Relaxed point defects in SnMg4Ge11Se24 (P312)

Each is one defect in a periodic cell, named by the atoms that it adds and removes. Nearby atoms may have rearranged, and its site needn't be the most stable one. Unless it was free, the lattice is the bulk crystal's, which may come from another functional.

One Sn vacancy (Ge33Mg12Se72Sn2, charge -3, atomic moments summing to 0.6 μB), relaxed in r2SCAN+rVV10:
119
Lattice="9.7212 5.6125 0 0 11.2251 0 0 0 26.551" pbc="T T T"
Mg 0.012 3.513 0.008
Sn 6.496 11.209 0.014
Ge 6.542 7.52 1.197
Ge 3.247 13.042 1.2
Ge 9.72 13.106 1.165
Se 2.131 3.825 1.746
Se 5.357 5.543 1.742
Se 5.302 9.469 1.746
Se 8.621 11.047 1.713
Se 5.574 13.102 1.726
Se 8.78 7.279 1.791
Se 2.276 7.442 1.758
Se 2.127 11.151 1.862
Se 8.572 15.002 1.91
Se 1.041 2.037 4.938
Se 4.472 3.653 4.949
Se 0.92 5.536 4.944
Se 1.238 9.266 4.942
Se 7.715 9.27 4.936
Se 4.164 11.13 4.937
Se 7.394 5.528 4.953
Se 4.29 7.649 4.952
Se 7.521 13.258 4.955
Ge 9.7 16.82 5.45
Ge 3.222 5.599 5.458
Ge 6.461 11.207 5.465
Ge 6.458 3.732 6.636
Mg 6.474 7.474 6.637
Ge 9.695 9.342 6.619
Ge 3.216 9.359 6.625
Mg 3.226 13.08 6.626
Mg 9.713 13.085 6.636
Ge 3.227 5.608 7.834
Ge 9.702 5.611 7.829
Ge 6.466 11.219 7.843
Se 1.995 3.654 8.337
Se 5.536 5.486 8.347
Se 2.138 7.64 8.341
Se 8.608 7.636 8.348
Se 5.234 9.263 8.345
Se 2.291 11.113 8.346
Se 8.779 11.099 8.344
Se 5.364 13.245 8.347
Se 8.483 14.875 8.345
Se 0.959 1.821 11.537
Se 7.704 5.544 11.537
Se 1.074 9.499 11.534
Se 4.323 3.91 11.577
Se 1.242 5.522 11.565
Se 4.175 7.422 11.564
Se 7.538 9.523 11.587
Se 4.491 11.16 11.587
Se 7.433 13.019 11.576
Ge 3.235 1.874 12.097
Ge 0.014 7.478 12.08
Ge 6.474 7.471 12.092
Mg 0.011 3.715 13.278
Ge 3.238 5.618 13.258
Ge 9.713 5.618 13.277
Mg 3.225 9.365 13.274
Ge 6.477 11.226 13.291
Mg 6.511 14.98 13.272
Ge 6.491 7.5 14.461
Ge 3.251 13.089 14.468
Ge 9.716 13.105 14.451
Se 2.168 3.895 14.975
Se 5.257 5.552 14.97
Se 2.303 7.367 14.962
Se 8.777 7.394 15.014
Se 5.386 9.521 14.983
Se 8.506 11.142 14.972
Se 2.046 11.155 15.02
Se 5.564 12.997 14.976
Se 8.625 15.104 15.015
Se 1.071 2.057 18.203
Se 4.485 3.681 18.206
Se 0.931 5.573 18.198
Se 7.409 5.568 18.199
Se 4.304 7.681 18.205
Se 1.234 9.291 18.202
Se 7.729 9.296 18.202
Se 4.172 11.171 18.208
Se 7.542 13.288 18.211
Ge 3.234 5.629 18.706
Ge 9.71 5.627 18.717
Ge 6.475 11.238 18.716
Mg 3.24 1.884 19.916
Ge 6.472 3.766 19.927
Mg 0.003 7.503 19.92
Mg 6.482 7.497 19.91
Ge 3.217 9.372 19.925
Ge 9.713 9.376 19.91
Ge 3.238 5.642 21.084
Ge 9.716 5.639 21.096
Ge 6.476 11.25 21.092
Se 2 3.696 21.596
Se 5.544 5.515 21.608
Se 2.158 7.671 21.614
Se 8.627 7.673 21.593
Se 5.246 9.295 21.598
Se 2.306 11.126 21.608
Se 8.788 11.132 21.598
Se 5.383 13.278 21.605
Se 8.481 14.912 21.607
Se 1.038 1.952 24.621
Se 7.746 5.574 24.722
Se 1.067 9.484 24.724
Se 4.471 3.863 24.836
Se 1.166 5.477 24.81
Se 4.171 7.53 24.815
Se 7.601 9.43 24.813
Se 4.42 11.152 24.788
Se 7.482 13.084 24.802
Ge 0.06 7.518 25.339
Ge 3.237 1.878 25.372
Ge 6.479 7.42 25.371
Sn 3.262 5.619 26.532
Mg 3.068 9.459 26.543
Mg 6.678 15.073 26.539

One Ge vacancy (Ge32Mg12Se72Sn3, charge +2, atomic moments summing to 1.3 μB), relaxed in r2SCAN+rVV10:
119
Lattice="9.7212 5.6125 0 0 11.2251 0 0 0 26.551" pbc="T T T"
Sn 0.027 0.023 0.009
Mg 0.032 3.763 0
Sn 3.267 5.635 0.002
Mg 3.275 9.377 -0.003
Sn 6.508 11.245 0.002
Mg 6.514 14.982 -0.002
Ge 3.264 1.898 1.192
Ge 0.024 7.512 1.185
Ge 6.508 7.51 1.188
Se 2.123 3.868 1.779
Se 5.362 5.531 1.761
Se 2.303 7.468 1.762
Se 8.785 7.465 1.774
Se 5.366 9.479 1.78
Se 2.122 11.143 1.769
Se 8.601 11.147 1.765
Se 5.543 13.076 1.771
Se 8.604 15.092 1.778
Se 0.988 1.98 5.049
Se 4.425 3.58 5.036
Se 7.338 5.437 5.011
Se 0.842 5.451 5.033
Se 4.197 7.558 5.035
Se 1.181 9.196 5.023
Se 7.646 9.199 5
Se 4.096 11.051 5.01
Se 7.458 13.197 5.038
Ge 3.141 5.501 5.539
Ge 6.393 11.139 5.533
Ge 9.639 16.749 5.521
Mg 6.397 7.388 6.686
Ge 3.147 9.276 6.715
Ge 9.577 9.269 6.695
Mg 3.19 12.981 6.722
Mg 9.636 13.016 6.729
Ge 6.402 14.883 6.726
Ge 3.173 5.557 7.946
Ge 6.397 11.134 7.914
Ge 9.638 16.754 7.898
Se 1.931 3.592 8.42
Se 5.49 5.418 8.414
Se 2.061 7.579 8.419
Se 8.522 7.553 8.392
Se 5.155 9.179 8.403
Se 2.232 11.003 8.414
Se 8.715 11.007 8.415
Se 5.327 13.179 8.424
Se 8.398 14.819 8.457
Se 1.092 1.949 11.064
Se 4.043 7.276 11.513
Se 7.431 9.422 11.493
Se 4.516 11.064 11.515
Se 4.301 3.9 11.58
Se 1.106 5.584 11.629
Se 1.053 9.502 11.728
Se 7.394 13.031 11.666
Ge 3.243 13.017 11.948
Ge 6.291 7.466 12.109
Se 8.016 5.62 12.292
Ge 9.653 13.171 12.314
Mg 9.705 9.128 13.013
Ge 3.11 5.489 13.244
Ge 6.427 11.154 13.249
Mg 6.299 3.676 13.344
Mg 3.206 9.251 13.273
Se 8.695 6.739 14.314
Ge 3.108 12.908 14.34
Ge 6.276 7.425 14.475
Ge 9.689 12.792 14.7
Se 2.024 3.714 14.869
Se 8.455 10.791 14.854
Se 1.968 10.97 14.92
Se 5.429 12.911 14.906
Se 5.131 5.448 15.025
Se 2.302 7.168 15.043
Se 5.323 9.483 15.041
Se 8.448 14.424 15.958
Se 7.763 13.33 17.991
Se 1.152 2.19 18.087
Se 1.079 5.648 18.117
Se 4.398 7.839 18.136
Se 7.863 9.342 18.068
Se 1.361 9.446 18.138
Se 4.212 11.343 18.053
Se 4.686 3.844 18.228
Se 7.493 5.733 18.198
Ge 6.544 11.268 18.364
Ge 0.096 0.159 18.67
Ge 3.372 5.778 18.656
Mg 3.345 2.049 19.829
Ge 0.126 3.895 19.82
Mg 0.218 7.636 19.832
Mg 6.576 7.72 19.849
Ge 3.337 9.564 19.81
Ge 6.483 4.201 20.053
Ge 6.648 11.51 20.778
Ge 0.108 0.2 21.047
Ge 3.299 5.819 21.03
Se 5.387 9.597 21.427
Se 8.906 11.288 21.435
Se 2.096 3.84 21.526
Se 8.731 7.841 21.538
Se 2.419 11.288 21.536
Se 5.53 13.471 21.462
Se 8.561 15.069 21.496
Se 2.281 7.873 21.552
Se 5.595 5.812 21.671
Se 0.987 1.898 24.775
Se 4.39 3.87 24.787
Se 1.2 5.556 24.773
Se 7.684 5.556 24.78
Se 4.237 7.516 24.77
Se 1.147 9.493 24.779
Se 7.639 9.493 24.78
Se 4.441 11.164 24.777
Se 7.47 13.123 24.764
Ge 3.261 1.884 25.373
Ge 0.023 7.505 25.365
Ge 6.512 7.509 25.369

One Ge vacancy (Ge32Mg12Se72Sn3, charge +4), relaxed in r2SCAN+rVV10:
119
Lattice="9.7212 5.6125 0 0 11.2251 0 0 0 26.551" pbc="T T T"
Ge 3.229 1.9 1.187
Ge 6.481 7.506 1.166
Ge 9.718 13.12 1.176
Se 5.33 5.533 1.745
Se 8.566 11.15 1.741
Se 2.093 3.87 1.774
Se 2.273 7.464 1.752
Se 8.757 7.461 1.755
Se 5.343 9.473 1.759
Se 2.083 11.148 1.753
Se 5.51 13.078 1.756
Se 8.575 15.084 1.754
Se 7.435 9.032 4.876
Se 7.268 5.277 5.008
Se 1.113 9.016 5.017
Se 4.002 10.852 4.99
Se 7.404 13.047 5.012
Se 0.912 1.829 5.059
Se 4.35 3.392 5.102
Se 0.768 5.251 5.106
Se 4.047 7.296 5.13
Ge 6.286 11.022 5.513
Ge 9.573 16.572 5.506
Ge 3.034 5.234 5.762
Ge 9.267 9.044 6.482
Mg 6.291 7.208 6.685
Ge 3.07 9.096 6.73
Mg 3.175 12.754 6.718
Mg 9.588 12.851 6.749
Ge 6.36 14.7 6.721
Ge 6.345 10.962 7.892
Ge 9.593 16.601 7.884
Ge 3.202 5.46 8.181
Se 8.674 10.773 8.333
Se 8.474 7.412 8.357
Se 5.101 9.023 8.401
Se 2.185 10.858 8.408
Se 5.314 13.011 8.436
Se 8.357 14.667 8.446
Se 5.53 5.28 8.465
Se 2.011 7.457 8.521
Se 2.013 3.387 8.587
Se 1.397 2.267 10.641
Se 0.944 9.556 11.525
Se 4.556 11.133 11.465
Se 4.548 4.073 11.632
Se 4.321 7.393 11.649
Se 7.568 9.455 11.623
Se 1.257 5.696 11.665
Se 7.404 13.087 11.692
Ge 3.46 13.204 11.808
Ge 9.672 13.22 12.284
Se 8.297 5.653 12.361
Ge 6.539 7.539 12.484
Mg 0.074 3.819 13.117
Mg 3.078 9.362 13.093
Ge 3.264 5.702 13.299
Ge 6.448 11.242 13.259
Mg 6.476 3.753 13.507
Ge 3.128 1.921 14.189
Se 9.292 6.672 14.361
Ge 9.703 12.898 14.678
Se 5.15 9.597 14.822
Se 1.812 11.264 14.839
Se 2.099 3.897 14.885
Se 8.446 10.904 14.939
Se 5.389 12.983 14.897
Se 5.193 5.608 15.042
Se 2.317 7.368 15.046
Ge 6.535 7.599 15.035
Se 8.431 14.519 15.901
Se 7.752 13.384 17.934
Se 7.853 9.375 18.048
Se 4.217 11.366 18.025
Se 1.145 2.249 18.086
Se 1.09 5.708 18.093
Se 4.413 7.894 18.145
Se 1.368 9.501 18.132
Se 4.707 3.905 18.233
Se 7.499 5.768 18.205
Ge 6.55 11.311 18.324
Ge 0.103 0.21 18.671
Ge 3.378 5.832 18.653
Mg 3.357 2.097 19.802
Ge 0.152 3.959 19.812
Mg 0.23 7.694 19.812
Ge 3.325 9.609 19.817
Mg 6.58 7.761 19.857
Ge 6.485 4.26 20.085
Ge 6.665 11.569 20.744
Ge 0.12 0.25 21.05
Ge 3.282 5.867 21.027
Se 5.392 9.666 21.396
Se 8.918 11.35 21.41
Se 5.536 13.516 21.448
Se 2.099 3.875 21.524
Se 8.751 7.9 21.521
Se 2.435 11.345 21.532
Se 8.575 15.112 21.49
Se 2.282 7.928 21.555
Se 5.577 5.858 21.678
Se 0.957 1.897 24.76
Se 4.352 3.872 24.776
Se 1.174 5.552 24.761
Se 7.649 5.55 24.757
Se 4.204 7.518 24.758
Se 1.115 9.491 24.77
Se 7.601 9.497 24.767
Se 4.404 11.165 24.76
Se 7.439 13.127 24.752
Ge 6.482 7.506 25.34
Ge 9.714 13.113 25.332
Ge 3.228 1.885 25.352
Mg 0.002 3.759 26.535
Mg 6.476 3.761 26.532
Sn 3.237 5.637 26.541
Sn 9.71 5.639 26.535
Mg 3.248 9.375 26.536
Sn 6.465 11.255 26.53

One Ge vacancy (Ge32Mg12Se72Sn3, charge -2), relaxed in r2SCAN+rVV10:
119
Lattice="9.7212 5.6125 0 0 11.2251 0 0 0 26.551" pbc="T T T"
Mg 0.012 3.728 0.08
Sn 3.247 5.606 0.108
Mg 3.246 9.349 0.074
Sn 0.007 11.215 0.1
Sn 6.486 11.217 0.085
Mg 6.496 14.96 0.078
Ge 6.497 7.485 1.261
Ge 3.234 13.089 1.27
Ge 9.719 13.109 1.27
Se 5.358 5.508 1.849
Se 5.34 9.45 1.834
Se 8.588 11.12 1.829
Se 5.517 13.057 1.832
Se 2.098 3.836 1.863
Se 8.769 7.442 1.852
Se 2.276 7.455 1.855
Se 2.101 11.111 1.85
Se 8.577 15.075 1.862
Se 7.732 9.267 4.943
Se 4.164 11.152 4.934
Se 7.532 13.26 4.941
Se 4.521 3.693 5.005
Se 0.946 5.545 4.996
Se 4.285 7.677 5.019
Se 0.982 1.908 5.186
Se 7.621 5.507 5.211
Se 1.115 9.454 5.224
Ge 6.466 11.21 5.45
Ge 3.239 5.619 5.523
Mg 3.241 1.875 6.666
Ge 0 3.635 6.661
Ge 6.571 3.797 6.678
Ge 9.711 5.621 6.683
Mg 6.49 7.478 6.668
Ge 3.131 9.41 6.673
Mg 9.719 13.102 6.684
Ge 6.473 11.22 7.831
Ge 3.24 5.634 7.904
Se 8.76 7.481 8.131
Se 2.11 11.143 8.128
Se 8.55 15.029 8.169
Se 5.225 9.279 8.327
Se 8.789 11.065 8.332
Se 2.007 3.68 8.407
Se 5.559 5.505 8.401
Se 2.141 7.66 8.417
Se 5.401 13.25 8.351
Se 0.943 1.795 11.462
Se 4.311 3.913 11.497
Se 1.26 5.538 11.494
Se 7.748 5.538 11.465
Se 4.188 7.411 11.49
Se 1.072 9.534 11.467
Se 7.552 9.521 11.481
Se 4.497 11.149 11.48
Se 7.433 13.022 11.474
Ge 0.013 7.488 11.988
Ge 6.491 7.469 11.995
Ge 3.238 13.089 11.99
Ge 0.004 0.004 13.147
Mg 0.017 3.728 13.179
Ge 3.245 5.62 13.166
Mg 3.249 9.355 13.183
Ge 6.485 11.226 13.158
Mg 6.506 14.969 13.176
Ge 0.008 7.492 14.359
Ge 6.494 7.483 14.366
Ge 3.253 13.095 14.363
Se 2.172 3.896 14.899
Se 5.259 5.537 14.894
Se 2.313 7.363 14.892
Se 8.796 7.36 14.895
Se 5.411 9.51 14.899
Se 2.018 11.156 14.896
Se 8.496 11.154 14.881
Se 5.562 12.972 14.882
Se 8.651 15.126 14.904
Se 7.407 5.539 18.148
Se 1.251 9.278 18.15
Se 4.169 11.151 18.15
Se 1.059 2.053 18.151
Se 4.493 3.666 18.153
Se 0.928 5.535 18.15
Se 4.296 7.665 18.151
Se 7.732 9.279 18.151
Se 7.536 13.277 18.154
Ge 3.233 5.609 18.659
Ge 9.713 5.61 18.653
Ge 6.473 11.222 18.663
Ge 3.226 9.356 19.849
Ge 9.708 9.353 19.849
Ge 6.47 3.747 19.85
Mg 0.002 7.48 19.851
Mg 6.481 7.482 19.85
Mg 3.244 13.094 19.852
Ge 3.235 5.619 21.036
Ge 9.714 5.623 21.03
Ge 6.477 11.23 21.04
Se 2 3.667 21.55
Se 2.303 11.105 21.549
Se 8.483 14.894 21.548
Se 5.546 5.494 21.551
Se 2.147 7.649 21.557
Se 8.627 7.652 21.556
Se 5.24 9.278 21.552
Se 8.79 11.104 21.552
Se 5.391 13.262 21.556
Se 0.966 1.87 24.839
Se 7.654 5.527 24.841
Se 4.206 7.48 24.845
Se 7.614 9.456 24.846
Se 4.41 11.141 24.84
Se 7.449 13.095 24.837
Se 4.368 3.847 24.863
Se 1.179 5.523 24.854
Se 1.126 9.45 24.85
Ge 0 7.47 25.45
Ge 6.483 7.474 25.441
Ge 3.237 13.087 25.449

One Ge vacancy (Ge32Mg12Se72Sn3, charge -4), relaxed in r2SCAN+rVV10:
119
Lattice="9.7212 5.6125 0 0 11.2251 0 0 0 26.551" pbc="T T T"
Mg 0.006 3.73 0
Mg 3.239 9.357 -0.001
Sn 0.003 11.226 -0.001
Sn 6.481 11.224 0.003
Mg 6.495 14.971 -0.001
Ge 3.239 1.875 1.186
Ge 6.484 7.495 1.184
Ge 9.715 13.104 1.184
Se 2.099 3.846 1.775
Se 5.343 5.518 1.768
Se 2.271 7.452 1.769
Se 8.75 7.462 1.789
Se 5.332 9.458 1.776
Se 2.117 11.126 1.783
Se 8.585 11.119 1.763
Se 5.518 13.071 1.771
Se 8.572 15.06 1.794
Se 1.099 2.015 4.985
Se 4.456 3.671 4.978
Se 0.942 5.58 4.994
Se 7.421 5.594 4.979
Se 4.318 7.657 5.011
Se 1.223 9.275 5.008
Se 7.72 9.279 4.98
Se 4.177 11.167 5
Se 7.555 13.259 4.982
Ge 3.238 5.616 5.527
Ge 9.709 5.614 5.529
Ge 6.481 11.224 5.514
Mg 3.245 1.878 6.718
Ge 6.471 3.757 6.725
Mg 6.491 7.483 6.722
Ge 3.227 9.358 6.745
Ge 9.72 9.36 6.714
Mg 9.718 13.101 6.728
Ge 3.251 5.63 7.91
Ge 9.712 5.617 7.909
Ge 6.48 11.239 7.889
Se 2.002 3.688 8.419
Se 5.553 5.512 8.433
Se 2.155 7.655 8.423
Se 8.631 7.655 8.403
Se 5.26 9.282 8.41
Se 2.304 11.126 8.416
Se 8.786 11.132 8.405
Se 5.373 13.252 8.407
Se 8.484 14.895 8.423
Se 1.073 1.887 11.339
Se 1.007 9.472 11.425
Se 7.728 5.605 11.454
Se 4.43 3.945 11.648
Se 1.219 5.469 11.616
Se 4.11 7.464 11.608
Se 7.511 9.505 11.588
Se 4.484 11.171 11.6
Se 7.44 13.01 11.599
Ge 3.253 1.914 12.083
Ge 6.446 7.439 12.087
Ge 0.036 7.49 12.07
Ge 3.247 5.628 13.243
Mg 0.002 3.505 13.263
Mg 3.039 9.468 13.272
Ge 6.474 11.208 13.304
Mg 6.683 15.078 13.292
Ge 6.503 7.529 14.473
Ge 3.254 13.065 14.474
Ge 9.686 13.063 14.461
Se 2.173 3.892 14.947
Se 2.286 7.362 14.945
Se 5.317 9.544 14.942
Se 8.525 11.023 14.898
Se 5.596 13.045 14.926
Se 5.249 5.573 14.965
Se 8.736 7.322 15.087
Se 2.038 11.226 15.123
Se 8.632 14.97 15.211
Se 1.058 2.045 18.124
Se 4.467 3.656 18.145
Se 7.408 5.537 18.147
Se 0.933 5.559 18.143
Se 4.304 7.644 18.138
Se 1.234 9.277 18.135
Se 7.722 9.27 18.118
Se 4.172 11.145 18.128
Se 7.521 13.265 18.128
Ge 9.711 5.617 18.641
Ge 6.473 11.206 18.64
Ge 3.228 5.601 18.661
Mg 3.236 1.873 19.824
Ge 6.471 3.737 19.839
Mg 6.486 7.475 19.825
Ge 3.229 9.359 19.805
Ge 9.7 9.35 19.824
Mg 9.716 13.09 19.832
Ge 3.238 5.613 21.036
Ge 9.71 5.619 21.021
Ge 6.475 11.224 21.024
Se 5.259 9.262 21.538
Se 2.298 11.135 21.54
Se 2.023 3.661 21.569
Se 5.541 5.509 21.572
Se 2.139 7.64 21.55
Se 8.588 7.616 21.568
Se 8.769 11.136 21.572
Se 5.361 13.231 21.561
Se 8.533 14.872 21.569
Se 0.967 1.891 24.757
Se 4.378 3.847 24.789
Se 1.161 5.522 24.777
Se 7.634 5.528 24.757
Se 4.197 7.499 24.775
Se 1.14 9.447 24.767
Se 7.608 9.457 24.784
Se 4.403 11.141 24.777
Se 7.444 13.105 24.778
Ge 3.234 1.869 25.364
Ge 0.001 7.482 25.364
Ge 6.475 7.474 25.363
Sn 3.243 5.616 26.547

One Ge vacancy (Ge32Mg12Se72Sn3, charge +3, atomic moments summing to 0.7 μB), relaxed in r2SCAN+rVV10:
119
Lattice="9.7212 5.6125 0 0 11.2251 0 0 0 26.551" pbc="T T T"
Sn 0.032 0.032 0.009
Mg 0.043 3.772 0.012
Mg 6.518 3.766 0.012
Sn 3.269 5.648 0.013
Mg 3.276 9.385 0.01
Sn 6.509 11.263 0.006
Ge 3.27 1.908 1.203
Ge 0.036 7.524 1.196
Ge 6.511 7.514 1.196
Se 2.131 3.876 1.799
Se 5.362 5.54 1.775
Se 2.313 7.477 1.781
Se 8.789 7.467 1.779
Se 5.368 9.482 1.788
Se 2.118 11.159 1.78
Se 8.605 11.162 1.77
Se 5.548 13.083 1.787
Se 8.61 15.1 1.791
Se 7.397 9.076 4.871
Se 7.227 5.317 5.029
Se 1.074 9.06 5.025
Se 3.962 10.901 5.003
Se 7.366 13.095 5.037
Se 0.879 1.871 5.073
Se 4.313 3.436 5.132
Se 0.746 5.295 5.103
Se 4.012 7.339 5.158
Ge 6.246 11.061 5.521
Ge 9.531 16.613 5.515
Ge 2.998 5.278 5.795
Ge 9.231 9.096 6.471
Mg 6.25 7.248 6.702
Ge 3.028 9.143 6.741
Mg 3.139 12.797 6.747
Mg 9.542 12.893 6.748
Ge 6.321 14.74 6.746
Ge 6.319 10.999 7.894
Ge 9.556 16.647 7.89
Ge 3.149 5.5 8.216
Se 8.429 7.461 8.346
Se 8.65 10.821 8.322
Se 5.062 9.066 8.409
Se 2.147 10.895 8.429
Se 5.481 5.329 8.495
Se 1.937 7.497 8.524
Se 5.294 13.049 8.456
Se 8.328 14.721 8.478
Se 1.974 3.412 8.619
Se 1.34 2.231 10.649
Se 4.094 7.349 11.5
Se 7.49 9.496 11.484
Se 4.601 11.121 11.465
Se 4.453 4.003 11.601
Se 1.153 5.654 11.67
Se 1.126 9.578 11.705
Se 7.463 13.107 11.668
Ge 3.401 13.124 11.832
Ge 6.348 7.533 12.062
Se 8.101 5.739 12.194
Ge 9.719 13.259 12.328
Mg 9.676 9.34 13.083
Ge 6.478 11.247 13.244
Ge 3.178 5.56 13.273
Mg 3.276 9.308 13.25
Mg 6.424 3.748 13.377
Se 8.795 6.863 14.216
Ge 3.086 12.97 14.213
Ge 6.36 7.515 14.427
Ge 0.036 7.275 14.707
Se 2.068 3.773 14.845
Se 1.993 11.014 14.832
Se 5.401 12.971 14.845
Se 8.477 10.912 14.899
Se 5.245 5.542 15.019
Se 5.395 9.559 15.009
Se 2.378 7.238 15.051
Se 8.469 14.497 15.922
Se 4.247 11.364 18.038
Se 7.79 13.371 17.95
Se 1.179 2.221 18.089
Se 1.114 5.683 18.1
Se 4.437 7.878 18.139
Se 7.894 9.372 18.058
Se 1.396 9.475 18.119
Se 4.721 3.888 18.234
Se 7.527 5.763 18.203
Ge 6.581 11.302 18.345
Ge 0.132 0.186 18.666
Ge 3.399 5.818 18.66
Mg 3.379 2.078 19.818
Ge 0.166 3.938 19.816
Mg 0.259 7.672 19.816
Mg 6.614 7.753 19.85
Ge 3.357 9.592 19.809
Ge 6.508 4.248 20.079
Ge 6.692 11.558 20.765
Ge 0.148 0.233 21.042
Ge 3.306 5.848 21.035
Se 5.421 9.649 21.399
Se 8.948 11.331 21.426
Se 2.122 3.857 21.531
Se 8.776 7.879 21.526
Se 2.46 11.325 21.536
Se 5.559 13.506 21.457
Se 8.597 15.1 21.486
Se 2.312 7.911 21.556
Se 5.603 5.845 21.678
Se 0.993 1.91 24.782
Se 4.393 3.879 24.807
Se 1.21 5.559 24.783
Se 7.689 5.562 24.789
Se 4.243 7.528 24.781
Se 1.154 9.496 24.795
Se 7.644 9.503 24.8
Se 4.445 11.171 24.789
Se 7.479 13.135 24.777
Ge 3.265 1.891 25.384
Ge 0.032 7.506 25.375
Ge 6.518 7.515 25.377

One Ge vacancy (Ge32Mg12Se72Sn3, charge +1, atomic moments summing to 0.6 μB), loosely relaxed in r2SCAN+rVV10:
119
Lattice="9.7212 5.6125 0 0 11.2251 0 0 0 26.551" pbc="T T T"
Sn 0.024 0.025 0.012
Mg 0.033 3.763 0.001
Sn 3.263 5.636 0.003
Sn 6.504 11.248 0.003
Ge 3.268 1.9 1.191
Ge 0.028 7.512 1.181
Ge 6.512 7.512 1.189
Se 2.123 3.868 1.778
Se 5.361 5.534 1.754
Se 2.306 7.469 1.764
Se 8.788 7.468 1.778
Se 5.365 9.477 1.777
Se 2.122 11.146 1.763
Se 8.601 11.15 1.757
Se 5.547 13.079 1.771
Se 8.604 15.09 1.774
Se 0.988 1.971 5.032
Se 4.434 3.578 5.019
Se 7.346 5.443 5.009
Se 0.858 5.463 5.008
Se 4.218 7.576 5.009
Se 1.176 9.19 4.994
Se 7.666 9.207 5.01
Se 4.107 11.063 5.007
Se 7.476 13.199 5.033
Ge 3.162 5.515 5.512
Ge 6.404 11.145 5.532
Ge 9.647 16.743 5.52
Mg 6.405 7.392 6.683
Ge 3.141 9.268 6.698
Ge 9.624 9.278 6.696
Mg 3.183 12.993 6.71
Mg 9.652 13.014 6.72
Ge 6.404 14.882 6.724
Ge 3.171 5.546 7.895
Ge 6.401 11.141 7.907
Ge 9.657 16.759 7.895
Se 1.935 3.588 8.402
Se 5.483 5.418 8.399
Se 2.08 7.576 8.392
Se 8.539 7.56 8.383
Se 5.161 9.183 8.382
Se 2.252 11.006 8.398
Se 8.718 11.01 8.403
Se 5.318 13.181 8.414
Se 8.402 14.829 8.439
Se 1.074 1.871 11.136
Se 4.016 7.315 11.538
Se 7.425 9.398 11.529
Se 4.287 3.912 11.558
Se 1.031 9.446 11.569
Se 4.48 11.072 11.551
Se 1.088 5.567 11.65
Se 7.368 13.008 11.656
Ge 3.229 13.038 11.993
Ge 6.273 7.447 12.123
Se 8.012 5.598 12.277
Ge 9.63 13.184 12.276
Mg 9.717 9.111 13.03
Ge 3.1 5.518 13.236
Mg 6.282 3.689 13.301
Mg 3.055 9.348 13.284
Ge 6.405 11.143 13.262
Se 8.719 6.689 14.318
Ge 3.123 12.933 14.383
Ge 6.297 7.444 14.489
Ge 9.666 12.793 14.66
Se 2.035 3.747 14.882
Se 8.453 10.784 14.867
Se 5.466 12.947 14.899
Se 5.128 5.476 15.003
Se 2.275 7.214 15.023
Se 5.282 9.493 15.027
Se 1.998 11.053 15.058
Se 8.471 14.408 15.99
Se 7.788 13.325 18.013
Se 1.147 2.181 18.096
Se 1.078 5.648 18.11
Se 7.852 9.338 18.079
Se 4.219 11.321 18.062
Se 4.686 3.839 18.23
Se 7.502 5.721 18.214
Se 4.399 7.834 18.152
Se 1.369 9.421 18.162
Ge 6.548 11.271 18.38
Ge 0.108 0.141 18.676
Ge 3.368 5.772 18.655
Mg 3.348 2.036 19.824
Ge 0.132 3.893 19.814
Mg 0.229 7.626 19.847
Ge 3.33 9.564 19.827
Mg 6.574 7.713 19.858
Ge 6.483 4.188 20.058
Ge 6.654 11.494 20.792
Ge 3.29 5.798 21.03
Ge 0.112 0.199 21.052
Se 5.383 9.589 21.44
Se 8.914 11.282 21.447
Se 2.098 3.814 21.536
Se 8.732 7.837 21.543
Se 5.53 13.457 21.466
Se 8.564 15.066 21.501
Se 2.288 7.854 21.571
Se 2.418 11.298 21.563
Se 5.588 5.794 21.671
Se 0.989 1.9 24.777
Se 4.39 3.871 24.787
Se 1.2 5.554 24.769
Se 7.683 5.554 24.777
Se 4.238 7.518 24.77
Se 1.143 9.492 24.783
Se 7.636 9.491 24.785
Se 4.439 11.164 24.774
Se 7.471 13.124 24.761
Ge 3.263 1.885 25.373
Ge 0.023 7.501 25.363
Ge 6.512 7.505 25.371
Mg 3.274 9.377 26.548
Mg 6.515 14.982 26.547
